Relaxed structures from a DFT study of interstitial O in amorphous In-Ga oxide (In:Ga = 1:5)

They can include metastable forms and reference structures, such as a clean host or a free molecule. Learned potentials proposed many of the starting structures, and made any amorphous part.

A periodic cell (Ga60In12O109, charge -2), relaxed in r2SCAN:
181
Lattice="13.0567 0 0 0 13.0567 0 0 0 13.0567" pbc="T T T"
In 0.991 11.446 0.028
O 5.214 10.58 0.152
Ga 11.307 1.077 0.29
Ga 9.534 5.255 0.339
O 12.43 10.13 0.304
O 12.573 2.424 0.41
O 6.088 5.553 0.445
O 1.703 0.323 0.701
In 7.198 10.367 0.66
Ga 6.351 1.335 0.829
Ga 12.146 4.166 0.787
O 4.619 0.429 0.917
O 12.767 7.32 0.866
O 9.779 8.663 0.954
Ga 2.284 3.936 1.167
O 3.395 5.358 1.215
O 0.641 4.783 1.5
Ga 2.841 8.79 1.532
O 4.45 7.901 1.746
Ga 9.635 11.841 1.651
O 10.657 0.36 1.818
Ga 3.035 0.925 1.782
O 10.639 4.427 1.802
O 8.634 6.126 1.819
O 2.002 10.39 1.754
In 11.597 9.1 1.931
Ga 6.777 5.415 2.139
O 7.242 8.97 2.243
O 2.968 2.671 2.305
Ga 0.44 6.546 2.335
Ga 8.747 7.902 2.325
O 7.91 11.851 2.279
O 2.012 7.456 2.534
O 6.756 1.463 2.586
O 10.855 10.974 2.684
O 7.693 3.946 2.842
Ga 3.352 6.23 2.845
Ga 5.702 8.256 3.065
O 5.202 4.478 3.266
Ga 11.697 12.623 3.297
O 13.022 8.867 3.439
Ga 1.095 10.359 3.4
O 2.732 0.223 3.48
In 9.555 4.475 3.536
O 6.608 6.678 3.509
O 0.362 12.033 3.479
Ga 7.172 12.929 3.538
O 10.095 8.115 3.556
O 12.578 1.378 3.722
Ga 6.35 2.98 3.726
O 2.298 4.836 3.655
O 5.522 12.149 3.789
Ga 3.453 3.411 4.122
O 12.953 6.2 4.056
O 4.1 6.927 4.34
O 4.936 9.3 4.334
Ga 4.305 0.328 4.437
Ga 1.142 0.761 4.363
O 4.783 2.063 4.391
O 9.75 2.705 4.707
O 2.27 10.08 4.734
O 10.641 13.049 4.744
Ga 0.827 4.663 4.806
Ga 5.393 5.684 4.855
Ga 11.419 1.972 5.035
O 1.864 2.57 4.991
O 7.719 0.639 5.132
O 12.199 3.844 5.083
Ga 13.041 7.765 5.173
Ga 10.096 8.795 5.242
Ga 5.17 10.857 5.267
O 9.645 5.447 5.393
Ga 3.344 8.487 5.41
O 6.907 3.331 5.517
O 9.269 10.395 5.618
O 4.331 4.339 5.683
O 11.851 9.143 5.757
Ga 8.381 2.269 5.868
O 1.67 7.621 5.917
O 6.823 11.021 6.05
O 4.183 12.47 5.981
Ga 10.035 12.019 6.081
O 0.987 13.036 6.052
O 6.519 6.311 6.224
Ga 11.295 4.998 6.27
In 2.288 11.397 6.433
O 1.61 4.824 6.527
Ga 8.35 6.176 6.534
O 8.859 7.995 6.458
O 3.934 9.994 6.546
O 12.064 6.644 6.605
Ga 5.272 3.1 6.748
O 11.451 1.451 6.836
Ga 2.061 3.045 6.845
O 3.939 7.375 6.919
Ga 7.929 9.694 6.902
In 6.935 12.858 6.975
O 3.625 2.29 7.288
Ga 2.34 6.432 7.361
Ga 12.194 10.034 7.362
O 8.959 12.788 7.421
Ga 13.005 0.608 7.473
O 6.043 1.529 7.544
Ga 5.659 7.352 7.516
O 11.188 11.554 7.479
O 6.352 9.024 7.649
O 0.916 10.236 7.596
O 8.819 2.539 7.675
O 0.823 2.215 7.892
O 11.297 4.227 7.878
O 8.366 5.224 8.098
Ga 10.676 2.575 8.22
O 5.806 4.045 8.298
In 4.612 10.184 8.446
O 3.006 12.096 8.423
In 4.243 0.709 8.496
Ga 12.232 6.987 8.467
O 8.941 10.197 8.483
O 11.522 8.758 8.563
O 5.737 12.048 8.555
O 0.948 6.59 8.712
Ga 7.541 3.543 8.792
O 3.316 5.719 8.915
Ga 9.656 11.894 8.891
O 0.122 12.605 8.928
O 5.873 6.925 9.29
Ga 9.857 8.879 9.401
Ga 5.054 5.268 9.519
In 1.54 11.026 9.478
O 11.725 1.86 9.599
Ga 0.511 2.701 9.666
O 10.929 6.41 9.672
O 3.068 9.588 9.722
O 2.251 3.541 9.832
O 8.332 7.917 9.818
Ga 1.742 5.395 9.993
In 8.789 5.91 10.023
O 9.821 3.877 10.224
Ga 6.465 11.617 10.203
O 8.135 12.233 10.203
O 4.544 1.877 10.296
O 7.619 2.201 10.268
O 0.024 4.393 10.296
O 5.788 9.926 10.275
O 10.584 12.36 10.413
Ga 12.293 0.129 10.459
O 7.048 4.787 10.493
Ga 11.389 4.856 10.577
Ga 6.602 8.247 10.624
O 0.919 1.279 10.8
O 0.228 10.988 11.044
Ga 3.459 3.127 11.115
O 13.001 8.053 11.11
O 10.397 9.312 11.137
Ga 6.16 1.421 11.186
O 5.376 12.701 11.211
O 4.567 4.66 11.281
Ga 8.993 2.772 11.442
In 3.9 9.499 11.618
Ga 12.189 9.589 11.585
O 5.09 7.794 11.663
Ga 9.051 12.737 11.725
O 2.009 5.981 11.758
O 9.152 6.521 12.069
O 7.574 9.011 12.145
O 2.882 11.382 12.07
O 9.918 1.338 12.156
Ga 6.555 4.325 12.23
Ga 9.268 8.344 12.268
O 12.478 0.017 12.422
O 11.213 4.865 12.44
Ga 0.922 7.349 12.416
O 7.379 0.585 12.559
Ga 0.966 1.55 12.58
In 4.101 6.344 12.641
O 5.793 2.646 12.666
O 2.373 2.886 12.67
Ga 4.42 12.15 12.709
O 8.378 3.861 12.812
O 2.519 8.341 12.827
O 9.081 11.4 13.011

A periodic cell (Ga60In12O109, charge -2), relaxed in HSE06:
181
Lattice="13.0567 0 0 0 13.0567 0 0 0 13.0567" pbc="T T T"
In 1.01 11.44 0.014
O 5.252 10.588 0.14
Ga 11.308 1.061 0.28
Ga 9.533 5.256 0.345
O 12.447 10.136 0.301
O 12.563 2.414 0.418
O 6.081 5.54 0.443
O 1.7 0.324 0.677
In 7.213 10.356 0.66
Ga 6.351 1.339 0.829
Ga 12.135 4.148 0.815
O 4.619 0.436 0.919
O 12.788 7.33 0.873
O 9.806 8.65 0.951
Ga 2.286 3.948 1.162
O 3.383 5.38 1.205
O 0.635 4.778 1.499
Ga 2.836 8.79 1.531
Ga 9.634 11.846 1.656
O 10.672 0.349 1.813
Ga 3.024 0.935 1.763
O 10.631 4.436 1.824
O 8.619 6.137 1.804
O 4.444 7.918 1.767
O 1.998 10.386 1.76
In 11.613 9.112 1.924
Ga 6.775 5.426 2.138
O 7.254 8.969 2.241
O 2.96 2.676 2.289
Ga 0.448 6.538 2.333
Ga 8.762 7.906 2.315
O 7.92 11.851 2.289
O 2.01 7.456 2.53
O 6.77 1.47 2.581
O 10.863 10.975 2.67
Ga 3.353 6.239 2.843
O 7.684 3.961 2.854
Ga 5.709 8.272 3.065
O 5.197 4.478 3.264
Ga 11.698 12.614 3.306
O 13.017 8.882 3.444
Ga 1.103 10.361 3.407
O 2.725 0.234 3.458
In 9.543 4.444 3.545
O 6.583 6.681 3.503
O 0.361 12.029 3.5
Ga 7.177 12.935 3.536
O 2.3 4.832 3.646
O 10.088 8.124 3.557
O 12.578 1.367 3.735
Ga 6.338 2.982 3.724
O 5.535 12.15 3.791
Ga 3.452 3.405 4.112
O 12.966 6.207 4.054
O 4.942 9.296 4.348
Ga 4.298 0.317 4.41
Ga 1.143 0.751 4.364
O 4.773 2.05 4.356
O 4.082 6.922 4.351
O 9.754 2.696 4.724
O 2.273 10.079 4.742
Ga 0.834 4.672 4.802
Ga 5.38 5.686 4.849
O 10.647 13.03 4.755
Ga 11.426 1.969 5.039
O 1.874 2.565 4.988
O 7.729 0.619 5.139
O 12.208 3.846 5.073
Ga 13.043 7.768 5.171
Ga 10.086 8.795 5.24
Ga 5.165 10.858 5.269
O 9.637 5.438 5.382
Ga 3.344 8.489 5.419
O 6.901 3.299 5.513
O 9.257 10.388 5.627
O 4.344 4.32 5.67
O 11.84 9.126 5.765
Ga 8.375 2.251 5.871
O 1.666 7.631 5.925
O 4.159 12.449 5.942
O 6.806 11.012 6.076
Ga 10.027 12.008 6.089
O 0.999 13.042 6.058
Ga 11.293 4.998 6.249
O 6.515 6.297 6.223
O 8.849 7.987 6.448
In 2.289 11.396 6.434
O 1.624 4.825 6.513
Ga 8.347 6.169 6.53
O 12.067 6.633 6.6
O 3.93 9.995 6.559
O 11.468 1.45 6.833
Ga 2.068 3.046 6.832
Ga 5.275 3.094 6.752
O 3.938 7.374 6.921
Ga 7.926 9.683 6.91
In 6.932 12.845 6.981
O 3.625 2.305 7.303
Ga 2.336 6.435 7.357
Ga 12.184 10.022 7.366
O 8.948 12.774 7.427
Ga 13.027 0.623 7.476
O 6.017 1.5 7.523
Ga 5.657 7.339 7.516
O 11.165 11.528 7.488
O 0.9 10.264 7.599
O 8.813 2.537 7.677
O 6.351 9.008 7.652
O 11.275 4.225 7.849
O 0.826 2.235 7.89
O 8.364 5.231 8.103
Ga 10.675 2.576 8.197
O 5.814 4.031 8.305
In 4.631 10.174 8.442
O 2.976 12.141 8.405
In 4.234 0.718 8.498
Ga 12.226 6.968 8.46
O 8.941 10.181 8.489
O 11.516 8.738 8.558
O 5.718 12.043 8.56
O 0.946 6.588 8.704
Ga 7.552 3.558 8.806
O 3.314 5.72 8.907
Ga 9.647 11.882 8.893
O 0.102 12.623 8.937
O 5.872 6.914 9.29
Ga 9.861 8.873 9.409
Ga 5.045 5.263 9.508
In 1.538 11.052 9.463
O 11.714 1.886 9.588
Ga 0.506 2.729 9.658
O 10.931 6.398 9.672
O 3.088 9.644 9.723
O 2.244 3.561 9.841
O 8.339 7.91 9.837
Ga 1.742 5.41 9.992
In 8.798 5.909 10.024
O 9.823 3.892 10.249
Ga 6.451 11.62 10.205
O 8.127 12.214 10.21
O 4.533 1.871 10.301
O 7.618 2.208 10.274
O 0.016 4.413 10.285
O 5.8 9.921 10.276
Ga 12.263 0.179 10.444
O 10.569 12.382 10.405
O 7.067 4.784 10.499
Ga 11.389 4.867 10.61
Ga 6.606 8.246 10.636
O 0.895 1.317 10.796
Ga 3.453 3.129 11.111
O 12.996 8.037 11.127
O 10.412 9.307 11.139
O 0.273 10.954 11.052
Ga 6.157 1.429 11.187
O 5.382 12.71 11.217
O 4.569 4.657 11.266
Ga 8.992 2.774 11.447
In 3.901 9.503 11.615
Ga 12.206 9.583 11.588
O 2.024 6 11.749
O 5.081 7.8 11.665
Ga 9.036 12.739 11.724
O 9.178 6.515 12.066
O 2.91 11.372 12.104
O 9.91 1.336 12.161
Ga 6.569 4.323 12.231
O 7.586 8.989 12.161
Ga 9.284 8.335 12.267
O 12.476 0.024 12.393
Ga 0.936 7.356 12.422
O 11.218 4.858 12.467
O 7.377 0.595 12.559
Ga 0.957 1.558 12.574
In 4.11 6.33 12.623
O 5.802 2.648 12.663
O 2.369 2.893 12.667
Ga 4.444 12.15 12.72
O 8.383 3.86 12.818
O 2.521 8.359 12.826
O 9.068 11.411 13.02
